Relaxed structures from a DFT study of the bcc Mo(110) / B20 PtAl(001) junction

They can include metastable forms and reference structures, such as a clean host or a free molecule. Learned potentials proposed many of the starting structures, and made any amorphous part.

The stack (Al48Mo100Pt48), relaxed in r2SCAN under constraints:
196
Lattice="10.9129 0 0 -4.4561 12.9782 0 0 0 33" pbc="T T F"
Mo 0.918 1.298 6.5
Mo 3.647 1.298 6.5
Mo 6.375 1.298 6.5
Mo 9.103 1.298 6.5
Mo 0.027 3.893 6.5
Mo 2.755 3.893 6.5
Mo 5.484 3.893 6.5
Mo 8.212 3.893 6.5
Mo -0.864 6.489 6.5
Mo 1.864 6.489 6.5
Mo 4.592 6.489 6.5
Mo 7.321 6.489 6.5
Mo -1.755 9.085 6.5
Mo 0.973 9.085 6.5
Mo 3.701 9.085 6.5
Mo 6.429 9.085 6.5
Mo -2.646 11.68 6.5
Mo 0.082 11.68 6.5
Mo 2.81 11.68 6.5
Mo 5.538 11.68 6.5
Mo 0 0 8.721
Mo 2.728 0 8.721
Mo 5.456 0 8.721
Mo 8.185 0 8.721
Mo -0.891 2.596 8.721
Mo 1.837 2.596 8.721
Mo 4.565 2.596 8.721
Mo 7.293 2.596 8.721
Mo -1.782 5.191 8.721
Mo 0.946 5.191 8.721
Mo 3.674 5.191 8.721
Mo 6.402 5.191 8.721
Mo -2.674 7.787 8.721
Mo 0.055 7.787 8.721
Mo 2.783 7.787 8.721
Mo 5.511 7.787 8.721
Mo -3.565 10.383 8.721
Mo -0.837 10.383 8.721
Mo 1.892 10.383 8.721
Mo 4.62 10.383 8.721
Mo 2.752 3.885 10.94
Mo 5.48 3.888 10.946
Mo -0.879 6.488 10.925
Mo 1.86 6.49 10.918
Mo 4.601 6.483 10.947
Mo -1.766 9.087 10.926
Mo 0.983 9.083 10.924
Mo 3.721 9.085 10.941
Mo 6.426 9.09 10.944
Mo -2.647 11.684 10.948
Mo 0.093 11.688 10.938
Mo 0.911 1.298 10.959
Mo 3.652 1.293 10.954
Mo 6.381 1.304 10.961
Mo 9.102 1.3 10.965
Mo 0.017 3.89 10.954
Mo 8.205 3.892 10.968
Mo 7.313 6.484 10.96
Mo 2.825 11.689 10.953
Mo 5.544 11.684 10.965
Mo 0.887 5.191 13.12
Mo 3.628 5.19 13.121
Mo 0.034 7.792 13.091
Mo 2.793 7.777 13.124
Mo 8.222 7.796 13.141
Mo -0.805 10.369 13.104
Mo 1.942 10.37 13.129
Mo 2.747 0.004 13.173
Mo 5.486 0.009 13.199
Mo 1.822 2.579 13.185
Mo 4.544 2.583 13.192
Mo 7.277 2.601 13.201
Mo 10.01 2.619 13.214
Mo 6.395 5.205 13.202
Mo 9.104 5.185 13.211
Mo 5.511 7.782 13.199
Mo -3.543 10.393 13.169
Mo 4.641 10.405 13.201
Mo -4.418 12.962 13.203
Mo 3.746 12.97 13.212
Mo 9.151 1.312 15.221
Mo 5.393 3.927 15.229
Mo 1.824 6.56 15.233
Mo 0.987 9.04 15.239
Mo 0.168 11.622 15.201
Mo 2.621 3.93 15.254
Mo -0.899 6.601 15.252
Mo 3.663 8.982 15.313
Mo 6.513 9.169 15.328
Mo -2.516 11.613 15.274
Mo 0.976 1.324 15.399
Mo 6.319 1.275 15.437
Mo 4.5 6.435 15.426
Mo 7.228 6.426 15.386
Mo -1.711 9.109 15.365
Mo 3.708 1.281 15.524
Mo 0.002 3.878 15.477
Mo 2.935 11.716 15.481
Mo 8.154 3.913 15.573
Mo 5.615 11.651 15.551
Al 1.756 5.329 17.529
Al -2.634 7.692 17.504
Pt 5.595 7.911 17.475
Pt 1.298 10.273 17.506
Al 10.424 1.22 17.625
Pt 7.886 1.387 17.596
Al 6.213 3.283 17.633
Pt 3.671 3.56 17.593
Pt -0.849 5.577 17.617
Al 3.965 10.005 17.629
Al -0.615 12.123 17.597
Pt -3.217 12.346 17.64
Pt 2.715 7.661 17.751
Al 0.163 7.917 17.93
Al 6.711 10.117 18.234
Al 2.404 1.482 18.301
Pt 7.167 5.515 18.27
Pt -1.584 9.857 18.301
Pt 5.002 1.195 18.432
Pt 0.644 3.298 18.432
Al 8.916 3.548 18.413
Al 4.52 5.797 18.381
Al 2.275 12.325 18.403
Pt 4.923 12.054 18.509
Al 2.657 4.034 19.946
Pt 0.895 5.991 19.87
Al -1.767 6.208 19.916
Pt 7.363 8.106 19.889
Al 4.698 8.337 19.865
Al 0.358 10.495 19.914
Al 6.978 1.859 20.019
Pt 5.269 3.807 20.006
Pt 2.959 10.244 19.956
Pt -1.444 12.417 19.983
Al -4.036 12.683 20.049
Pt 9.567 1.618 20.051
Al -0.21 3.801 20.84
Al 6.323 5.967 20.82
Pt 3.696 6.22 20.836
Al 1.924 8.094 20.788
Pt -0.672 8.329 20.808
Al -2.465 10.229 20.823
Pt 5.838 10.459 20.838
Al 4.135 1.615 20.852
Pt 1.553 1.873 20.854
Pt 8.09 4.062 20.857
Al 4.037 12.4 20.904
Pt 1.43 12.659 20.874
Al 10.424 1.208 22.428
Pt 7.791 1.46 22.416
Al 6.039 3.378 22.418
Pt 3.426 3.628 22.394
Al 1.65 5.544 22.373
Pt -0.953 5.787 22.378
Al 8.188 7.704 22.369
Pt 5.57 7.94 22.376
Al 3.801 9.845 22.393
Pt 1.187 10.097 22.378
Al -0.585 12.007 22.404
Pt -3.188 12.261 22.406
Pt 4.959 1.201 23.297
Al 2.356 1.467 23.294
Pt 0.578 3.364 23.297
Al 8.889 3.63 23.294
Pt 7.111 5.527 23.297
Al 4.508 5.793 23.294
Pt 2.731 7.69 23.297
Al 0.128 7.956 23.294
Pt -1.65 9.853 23.297
Al 6.661 10.119 23.294
Pt 4.883 12.016 23.297
Al 2.28 12.282 23.294
Pt 9.584 1.611 24.81
Al 6.993 1.871 24.812
Pt 5.203 3.774 24.81
Al 2.613 4.034 24.812
Pt 0.823 5.937 24.81
Al -1.767 6.197 24.812
Pt 7.356 8.1 24.81
Al 4.765 8.36 24.812
Pt 2.975 10.263 24.81
Al 0.385 10.523 24.812
Pt -1.405 12.426 24.81
Al -3.995 12.686 24.812
Al 4.131 1.603 25.743
Pt 1.529 1.869 25.746
Al -0.249 3.766 25.743
Pt 8.062 4.032 25.746
Al 6.284 5.929 25.743
Pt 3.681 6.195 25.746
Al 1.903 8.092 25.743
Pt -0.699 8.358 25.746
Al -2.477 10.255 25.743
Pt 5.834 10.521 25.746
Al 4.056 12.418 25.743
Pt 1.453 12.684 25.746

The stack (Al48Mo100Pt48), relaxed in r2SCAN under constraints:
196
Lattice="10.9129 0 0 -4.4561 12.9782 0 0 0 33" pbc="T T F"
Mo 0.918 1.298 6.5
Mo 3.647 1.298 6.5
Mo 6.375 1.298 6.5
Mo 9.103 1.298 6.5
Mo 0.027 3.893 6.5
Mo 2.755 3.893 6.5
Mo 5.484 3.893 6.5
Mo 8.212 3.893 6.5
Mo -0.864 6.489 6.5
Mo 1.864 6.489 6.5
Mo 4.592 6.489 6.5
Mo 7.321 6.489 6.5
Mo -1.755 9.085 6.5
Mo 0.973 9.085 6.5
Mo 3.701 9.085 6.5
Mo 6.429 9.085 6.5
Mo -2.646 11.68 6.5
Mo 0.082 11.68 6.5
Mo 2.81 11.68 6.5
Mo 5.538 11.68 6.5
Mo 0 0 8.721
Mo 2.728 0 8.721
Mo 5.456 0 8.721
Mo 8.185 0 8.721
Mo -0.891 2.596 8.721
Mo 1.837 2.596 8.721
Mo 4.565 2.596 8.721
Mo 7.293 2.596 8.721
Mo -1.782 5.191 8.721
Mo 0.946 5.191 8.721
Mo 3.674 5.191 8.721
Mo 6.402 5.191 8.721
Mo -2.674 7.787 8.721
Mo 0.055 7.787 8.721
Mo 2.783 7.787 8.721
Mo 5.511 7.787 8.721
Mo -3.565 10.383 8.721
Mo -0.837 10.383 8.721
Mo 1.892 10.383 8.721
Mo 4.62 10.383 8.721
Mo 0.898 1.297 10.94
Mo 3.638 1.299 10.923
Mo 6.386 1.295 10.927
Mo 9.106 1.292 10.946
Mo 0.018 3.899 10.945
Mo 2.76 3.892 10.917
Mo 5.499 3.894 10.924
Mo -0.861 6.494 10.945
Mo 1.868 6.498 10.939
Mo 0.072 11.673 10.939
Mo 2.811 11.676 10.949
Mo 8.219 3.898 10.96
Mo 4.603 6.493 10.954
Mo 7.327 6.491 10.968
Mo -1.761 9.079 10.961
Mo 0.968 9.089 10.954
Mo 3.709 9.085 10.96
Mo 6.431 9.084 10.966
Mo -2.661 11.672 10.954
Mo 5.532 11.677 10.966
Mo 2.678 0.013 13.127
Mo 5.424 0.013 13.106
Mo 1.827 2.605 13.119
Mo 4.585 2.59 13.092
Mo 7.307 2.585 13.145
Mo 0.99 5.192 13.117
Mo 3.732 5.192 13.116
Mo -0.893 2.6 13.199
Mo -1.778 5.178 13.2
Mo 6.428 5.198 13.21
Mo -2.655 7.781 13.2
Mo 0.075 7.797 13.191
Mo 2.798 7.804 13.187
Mo 5.522 7.764 13.215
Mo -0.867 10.374 13.198
Mo 1.873 10.376 13.176
Mo 4.584 10.397 13.206
Mo 7.331 10.392 13.213
Mo 3.706 12.967 13.171
Mo 6.435 12.955 13.205
Mo 3.631 1.346 15.235
Mo 2.79 3.826 15.23
Mo -0.771 6.447 15.236
Mo 1.996 6.444 15.248
Mo 6.386 9.07 15.221
Mo -0.01 11.735 15.204
Mo 9.017 1.215 15.334
Mo 0.957 1.403 15.309
Mo 5.51 3.785 15.255
Mo 2.678 11.741 15.269
Mo 6.33 1.276 15.375
Mo 0.115 3.945 15.411
Mo 8.302 3.96 15.382
Mo -1.693 9.107 15.428
Mo 3.646 9.053 15.415
Mo 4.621 6.505 15.471
Mo 0.915 9.102 15.522
Mo -2.768 11.651 15.49
Mo 7.382 6.475 15.575
Mo 5.462 11.711 15.553
Pt 3.356 0.132 17.512
Pt 9.959 2.489 17.47
Al 7.275 2.711 17.509
Al 2.905 5.074 17.52
Al 0.688 0.403 17.635
Pt 5.516 4.835 17.612
Pt 0.982 6.857 17.595
Al -1.563 7.141 17.632
Pt 7.671 9.03 17.593
Al 5.133 9.205 17.628
Pt 3.415 11.064 17.643
Al 0.818 11.274 17.595
Pt 1.927 2.743 17.751
Al 4.48 2.495 17.908
Pt 8.405 4.9 18.248
Al 8.857 0.298 18.259
Pt 6.23 0.558 18.32
Al 2.249 8.94 18.298
Al 0.131 4.615 18.366
Al 6.649 6.867 18.416
Pt 4.005 7.116 18.418
Pt -0.348 9.222 18.43
Al -2.082 11.064 18.407
Pt 6.185 11.338 18.516
Al -0.046 2.079 19.863
Pt 8.201 2.311 19.893
Al 6.423 4.208 19.914
Pt 3.761 4.423 19.863
Al 1.996 6.378 19.94
Al -0.164 12.897 19.921
Pt 1.693 0.171 19.959
Pt -0.62 6.606 20.001
Al -2.328 8.554 20.016
Pt 1.639 10.974 19.986
Pt 5.994 8.794 20.052
Al 4.23 10.708 20.052
Al 7.117 0.186 20.829
Pt 5.324 2.089 20.812
Al 2.729 2.322 20.787
Pt 0.956 4.196 20.831
Al 9.243 4.448 20.816
Al 4.86 6.611 20.835
Al 0.517 8.796 20.849
Pt 5.272 12.933 20.841
Pt 7.474 6.351 20.857
Pt 3.098 8.537 20.852
Pt -1.235 10.73 20.874
Al 7.073 10.991 20.906
Pt 3.464 0.317 22.379
Al 0.851 0.57 22.395
Pt 9.995 2.475 22.375
Al 7.376 2.711 22.371
Pt 5.604 4.629 22.378
Al 3.001 4.869 22.37
Pt 1.226 6.785 22.392
Al -1.387 7.036 22.416
Pt 7.773 8.953 22.416
Al 5.14 9.204 22.428
Pt 3.384 11.13 22.407
Al 0.78 11.384 22.405
Al 8.904 0.294 23.293
Pt 6.301 0.561 23.296
Al 4.524 2.457 23.293
Pt 1.921 2.724 23.296
Al 0.143 4.621 23.293
Pt 8.454 4.887 23.296
Al 6.676 6.784 23.293
Pt 4.073 7.05 23.296
Al 2.296 8.947 23.293
Pt -0.307 9.213 23.296
Al -2.085 11.11 23.293
Pt 6.226 11.376 23.296
Pt 1.676 0.151 24.81
Al -0.114 2.054 24.811
Pt 8.209 2.314 24.81
Al 6.419 4.217 24.811
Pt 3.829 4.477 24.81
Al 2.039 6.38 24.811
Pt -0.552 6.64 24.81
Al -2.342 8.543 24.811
Pt 5.981 8.803 24.81
Al 4.191 10.706 24.811
Pt 1.601 10.966 24.81
Al -0.189 12.869 24.811
Al 7.128 0.159 25.743
Pt 5.351 2.055 25.746
Al 2.748 2.322 25.743
Pt 0.97 4.218 25.746
Al 9.281 4.485 25.743
Pt 7.503 6.381 25.746
Al 4.9 6.648 25.743
Pt 3.123 8.544 25.746
Al 0.52 8.811 25.743
Pt -1.258 10.707 25.746
Al 7.053 10.974 25.743
Pt 5.275 12.87 25.746

The stack (Al47Mo100Pt47), relaxed in r2SCAN under constraints:
194
Lattice="10.9129 0 0 -4.4561 12.9782 0 0 0 33" pbc="T T F"
Mo 0.918 1.298 6.5
Mo 3.647 1.298 6.5
Mo 6.375 1.298 6.5
Mo 9.103 1.298 6.5
Mo 0.027 3.893 6.5
Mo 2.755 3.893 6.5
Mo 5.484 3.893 6.5
Mo 8.212 3.893 6.5
Mo -0.864 6.489 6.5
Mo 1.864 6.489 6.5
Mo 4.592 6.489 6.5
Mo 7.321 6.489 6.5
Mo -1.755 9.085 6.5
Mo 0.973 9.085 6.5
Mo 3.701 9.085 6.5
Mo 6.429 9.085 6.5
Mo -2.646 11.68 6.5
Mo 0.082 11.68 6.5
Mo 2.81 11.68 6.5
Mo 5.538 11.68 6.5
Mo 0 0 8.721
Mo 2.728 0 8.721
Mo 5.456 0 8.721
Mo 8.185 0 8.721
Mo -0.891 2.596 8.721
Mo 1.837 2.596 8.721
Mo 4.565 2.596 8.721
Mo 7.293 2.596 8.721
Mo -1.782 5.191 8.721
Mo 0.946 5.191 8.721
Mo 3.674 5.191 8.721
Mo 6.402 5.191 8.721
Mo -2.674 7.787 8.721
Mo 0.055 7.787 8.721
Mo 2.783 7.787 8.721
Mo 5.511 7.787 8.721
Mo -3.565 10.383 8.721
Mo -0.837 10.383 8.721
Mo 1.892 10.383 8.721
Mo 4.62 10.383 8.721
Mo 0.916 1.302 10.928
Mo 3.642 1.305 10.948
Mo 6.371 1.302 10.944
Mo 9.098 1.302 10.93
Mo 0.017 3.909 10.946
Mo 5.468 3.911 10.942
Mo 8.194 3.913 10.947
Mo 3.706 9.073 10.943
Mo -2.636 11.675 10.939
Mo 0.08 11.681 10.938
Mo 2.808 11.673 10.94
Mo 5.545 11.675 10.934
Mo 2.745 3.909 10.962
Mo -0.862 6.491 10.962
Mo 1.862 6.492 10.96
Mo 4.591 6.488 10.96
Mo 7.32 6.49 10.958
Mo -1.738 9.068 10.954
Mo 0.976 9.074 10.955
Mo 6.447 9.066 10.951
Mo 7.238 2.606 13.117
Mo 9.984 2.601 13.117
Mo -3.522 10.361 13.139
Mo 1.916 10.392 13.143
Mo 4.663 10.391 13.138
Mo 6.443 12.973 13.14
Mo 2.71 0.011 13.155
Mo 5.461 0.01 13.17
Mo 1.799 2.588 13.162
Mo 4.552 2.588 13.174
Mo 0.906 5.217 13.232
Mo 3.655 5.213 13.187
Mo 6.383 5.224 13.199
Mo 9.091 5.209 13.195
Mo -2.628 7.744 13.241
Mo 0.076 7.781 13.229
Mo 2.807 7.783 13.185
Mo 5.544 7.762 13.178
Mo -0.804 10.372 13.176
Mo 3.729 12.965 13.154
Mo 9.053 1.356 15.205
Mo 3.827 9.161 15.175
Mo 6.376 1.222 15.343
Mo 2.641 3.781 15.258
Mo -0.146 3.855 15.309
Mo 5.44 3.93 15.297
Mo 8.14 3.912 15.327
Mo 6.599 9.117 15.328
Mo -2.693 11.638 15.25
Mo 5.569 11.638 15.344
Mo 0.108 11.747 15.28
Mo 3.609 1.268 15.432
Mo 0.885 1.354 15.372
Mo 1.904 6.497 15.446
Mo -1.631 9.077 15.412
Mo 1.016 9.07 15.35
Mo 2.843 11.696 15.429
Mo 4.579 6.47 15.516
Mo 7.368 6.526 15.506
Mo -0.851 6.454 15.638
Pt 1.042 4.643 17.421
Al 5.36 8.513 17.438
Pt 9.71 0.263 17.507
Al 7.904 2.29 17.5
Pt 5.303 2.432 17.529
Al 3.656 4.458 17.514
Pt 2.786 8.709 17.52
Pt -1.373 10.955 17.523
Al 1.205 10.685 17.556
Al -3.064 12.907 17.552
Pt 9.006 4.671 17.798
Al 6.462 4.783 17.82
Pt -0.112 8.363 17.774
Al -2.652 8.612 17.906
Pt 2.393 2.186 17.96
Pt 6.635 10.654 17.979
Al 4.051 10.991 18.04
Al 4.169 0.221 18.121
Al -0.216 2.51 18.062
Pt 2.315 12.959 18.079
Pt 4.614 6.473 18.434
Al 1.746 6.721 18.394
Al -0.11 4.992 19.704
Pt -1.86 6.913 19.671
Pt 0.434 0.406 19.832
Al 8.699 0.654 19.794
Pt 6.959 2.574 19.798
Al 4.303 2.8 19.815
Al 6.537 7.112 19.834
Pt 4.656 9.068 19.825
Al 2.007 9.288 19.847
Pt 0.323 11.221 19.847
Al -2.315 11.436 19.81
Pt 2.587 4.719 19.853
Al 1.5 2.557 20.641
Pt 9.805 2.831 20.631
Al 8.063 4.73 20.552
Al -0.762 9.032 20.554
Pt 7.568 9.276 20.636
Al 5.806 11.193 20.615
Pt 3.196 11.466 20.649
Al 5.897 0.397 20.651
Pt 3.275 0.646 20.672
Pt 5.468 4.918 20.707
Pt 0.956 7.138 20.73
Al 3.633 6.865 20.757
Pt 9.533 0.22 22.214
Al 7.781 2.149 22.216
Pt 5.154 2.381 22.228
Al 3.388 4.296 22.243
Pt 0.75 4.549 22.191
Al -1.037 6.464 22.209
Pt 7.314 6.709 22.23
Al 5.542 8.638 22.224
Pt 2.907 8.885 22.231
Al 1.154 10.797 22.24
Pt -1.464 11.025 22.22
Al -3.219 12.953 22.232
Al 4.083 0.238 23.118
Pt 2.305 2.135 23.121
Al -0.297 2.401 23.118
Pt 8.838 4.298 23.121
Al 6.235 4.564 23.118
Pt 4.458 6.461 23.121
Al 1.855 6.727 23.118
Pt 0.077 8.624 23.121
Al -2.525 8.89 23.118
Pt 6.61 10.787 23.121
Al 4.007 11.053 23.118
Pt 2.23 12.95 23.121
Pt 0.398 0.382 24.634
Al 8.72 0.642 24.636
Pt 6.93 2.545 24.634
Al 4.34 2.805 24.636
Pt 2.55 4.708 24.634
Al -0.04 4.968 24.636
Pt -1.83 6.871 24.634
Al 6.492 7.131 24.636
Pt 4.702 9.034 24.634
Al 2.112 9.294 24.636
Pt 0.322 11.197 24.634
Al -2.268 11.457 24.636
Al 5.859 0.374 25.567
Pt 3.256 0.64 25.57
Al 1.478 2.537 25.567
Pt 9.789 2.803 25.57
Al 8.011 4.7 25.567
Pt 5.408 4.966 25.57
Al 3.631 6.863 25.567
Pt 1.028 7.129 25.57
Al -0.75 9.026 25.567
Pt 7.561 9.292 25.57
Al 5.783 11.189 25.567
Pt 3.18 11.455 25.57

The stack (Al48Mo99Pt48), relaxed in r2SCAN under constraints:
195
Lattice="10.9129 0 0 -4.4561 12.9782 0 0 0 33" pbc="T T F"
Mo 0.918 1.298 6.5
Mo 3.647 1.298 6.5
Mo 6.375 1.298 6.5
Mo 9.103 1.298 6.5
Mo 0.027 3.893 6.5
Mo 2.755 3.893 6.5
Mo 5.484 3.893 6.5
Mo 8.212 3.893 6.5
Mo -0.864 6.489 6.5
Mo 1.864 6.489 6.5
Mo 4.592 6.489 6.5
Mo 7.321 6.489 6.5
Mo -1.755 9.085 6.5
Mo 0.973 9.085 6.5
Mo 3.701 9.085 6.5
Mo 6.429 9.085 6.5
Mo -2.646 11.68 6.5
Mo 0.082 11.68 6.5
Mo 2.81 11.68 6.5
Mo 5.538 11.68 6.5
Mo 0 0 8.721
Mo 2.728 0 8.721
Mo 5.456 0 8.721
Mo 8.185 0 8.721
Mo -0.891 2.596 8.721
Mo 1.837 2.596 8.721
Mo 4.565 2.596 8.721
Mo 7.293 2.596 8.721
Mo -1.782 5.191 8.721
Mo 0.946 5.191 8.721
Mo 3.674 5.191 8.721
Mo 6.402 5.191 8.721
Mo -2.674 7.787 8.721
Mo 0.055 7.787 8.721
Mo 2.783 7.787 8.721
Mo 5.511 7.787 8.721
Mo -3.565 10.383 8.721
Mo -0.837 10.383 8.721
Mo 1.892 10.383 8.721
Mo 4.62 10.383 8.721
Mo 0.919 1.303 10.94
Mo 6.357 1.302 10.929
Mo 9.096 1.309 10.939
Mo 0.038 3.896 10.948
Mo 5.472 3.899 10.941
Mo 8.213 3.891 10.926
Mo 4.59 6.487 10.945
Mo 7.335 6.486 10.942
Mo -1.744 9.083 10.945
Mo 3.696 9.074 10.943
Mo 6.439 9.085 10.941
Mo -2.645 11.682 10.936
Mo 2.806 11.681 10.945
Mo 5.539 11.679 10.938
Mo 3.635 1.308 10.966
Mo 2.751 3.902 10.962
Mo -0.848 6.483 10.952
Mo 1.863 6.474 10.982
Mo 0.971 9.079 10.954
Mo 0.078 11.68 10.957
Mo 8.135 0.005 13.122
Mo 10.889 0.011 13.124
Mo 7.245 2.599 13.114
Mo 6.421 5.178 13.12
Mo 5.555 7.808 13.144
Mo 2.708 0.009 13.175
Mo 1.803 2.626 13.215
Mo 4.544 2.617 13.168
Mo 10.015 2.593 13.16
Mo -1.724 5.171 13.162
Mo 3.697 5.196 13.202
Mo -2.631 7.778 13.154
Mo 0.081 7.776 13.201
Mo 2.811 7.787 13.176
Mo -3.56 10.381 13.167
Mo -0.857 10.396 13.179
Mo 1.904 10.392 13.183
Mo 4.619 10.369 13.164
Mo 0.985 12.96 13.189
Mo 0.954 5.194 13.259
Mo 8.18 3.785 15.127
Mo 4.778 6.554 15.18
Mo 1.016 9.123 15.24
Mo 5.477 11.739 15.198
Mo 3.558 1.225 15.287
Mo 0.767 1.289 15.336
Mo 9.065 1.319 15.306
Mo 6.311 1.364 15.281
Mo 7.476 6.531 15.299
Mo -1.793 9.025 15.311
Mo 2.864 3.949 15.399
Mo 6.475 9.079 15.384
Mo 2.802 11.607 15.38
Mo -2.707 11.818 15.361
Mo 5.511 3.916 15.504
Mo 1.864 6.436 15.469
Mo -0.777 6.505 15.501
Mo 3.74 9.091 15.461
Mo 0.048 11.648 15.476
Al 0.159 4.136 16.897
Pt 1.96 2.253 17.423
Al 4.609 2.033 17.515
Pt 8.455 4.511 17.504
Al 6.369 6.153 17.541
Pt 6.244 10.808 17.536
Al 4.424 12.731 17.512
Pt 1.819 12.941 17.546
Pt 3.792 6.381 17.556
Al 2.177 8.338 17.595
Pt -0.376 8.622 17.559
Al -2.067 10.513 17.569
Pt 9.974 2.035 17.999
Al 7.386 2.224 18.01
Pt 7.591 8.32 18.035
Pt -1.107 12.78 17.967
Al 5.023 8.599 18.142
Al 0.768 0.055 18.152
Pt 3.31 10.532 18.213
Pt 1.017 6.125 18.276
Al 0.692 10.812 18.259
Al 2.836 4.315 18.407
Al -1.515 6.564 18.369
Pt 5.558 4.058 18.474
Pt 7.971 0.182 19.845
Al 0.927 2.567 19.799
Al 5.309 0.396 19.857
Pt 3.575 2.293 19.886
Pt -0.798 4.47 19.857
Al 7.513 4.734 19.923
Pt 5.652 6.67 19.912
Al 3.032 6.911 19.935
Pt 1.318 8.836 19.944
Al -1.314 9.067 19.891
Pt -3.017 10.993 19.883
Al 5.263 11.231 19.863
Al 2.506 0.156 20.73
Pt -0.098 0.421 20.73
Al 9.053 2.317 20.703
Al 6.795 8.816 20.698
Pt 4.198 9.074 20.746
Al 2.441 10.989 20.738
Pt 6.448 2.522 20.779
Al 4.628 4.458 20.829
Pt 2 4.72 20.794
Al 0.242 6.638 20.767
Pt -2.37 6.918 20.783
Pt -0.184 11.244 20.761
Al 4.384 1.899 22.319
Pt 1.758 2.152 22.293
Al -0.021 4.062 22.312
Pt 8.303 4.316 22.316
Al 6.52 6.238 22.327
Pt 3.899 6.491 22.323
Al 2.152 8.41 22.334
Pt -0.472 8.65 22.318
Al -2.231 10.566 22.317
Pt 6.072 10.806 22.303
Al 4.314 12.731 22.298
Pt 1.697 12.968 22.309
Al 0.698 0.007 23.212
Pt 9.833 1.904 23.215
Al 7.231 2.17 23.212
Pt 5.453 4.067 23.215
Al 2.85 4.333 23.212
Pt 1.072 6.23 23.215
Al -1.53 6.496 23.212
Pt 7.605 8.393 23.215
Al 5.002 8.659 23.212
Pt 3.225 10.556 23.215
Al 0.622 10.822 23.212
Pt -1.156 12.719 23.215
Pt 7.925 0.151 24.729
Al 5.335 0.411 24.73
Pt 3.545 2.314 24.729
Al 0.955 2.574 24.73
Pt -0.835 4.477 24.729
Al 7.487 4.737 24.73
Pt 5.697 6.64 24.729
Al 3.107 6.9 24.73
Pt 1.317 8.803 24.729
Al -1.273 9.063 24.73
Pt -3.063 10.966 24.729
Al 5.259 11.226 24.73
Al 2.473 0.143 25.662
Pt -0.129 0.409 25.665
Al 9.006 2.306 25.662
Pt 6.403 2.572 25.665
Al 4.626 4.469 25.662
Pt 2.023 4.735 25.665
Al 0.245 6.632 25.662
Pt -2.357 6.898 25.665
Al 6.778 8.795 25.662
Pt 4.175 9.061 25.665
Al 2.398 10.958 25.662
Pt -0.205 11.225 25.665
